Relaxed surfaces of KThLa2Sb2Te2 (R-3m)

Miller indices refer to the conventional cell with roughly a = 4.6 Å, c = 47.3 Å. A slab's termination, or an adsorbate's site, needn't be the most stable one. Unless it was free, the lattice is the bulk crystal's, which may come from another functional.

A (0001) slab with K beyond the crystal's formula (K2La2Sb2Te2Th), relaxed in r2SCAN+rVV10:
9
Lattice="4.5856 0 0 -2.2928 3.9713 0 0 0 31.2766" pbc="T T F"
K 0 0 7.998
Te 2.293 1.324 10.08
La 0 2.648 11.993
Sb 0 0 13.837
Th 2.293 1.324 15.638
Sb 0 2.648 17.44
La 0 0 19.284
Te 2.293 1.324 21.196
K 0 2.648 23.279

A (0001) slab with La2Sb2Te2Th beyond the crystal's formula (KLa4Sb4Te4Th2), relaxed in r2SCAN+rVV10:
15
Lattice="4.5856 0 0 -2.2928 3.9713 0 0 0 42.3538" pbc="T T F"
Te 0 0 7.825
La 2.293 1.324 9.434
Sb 0 2.648 11.562
Th 0 0 13.324
Sb 2.293 1.324 15.151
La 0 2.648 17.086
Te 0 0 18.901
K 2.293 1.324 21.177
Te 0 2.648 23.453
La 0 0 25.268
Sb 2.293 1.324 27.202
Th 0 2.648 29.03
Sb 0 0 30.791
La 2.293 1.324 32.919
Te 0 2.648 34.529
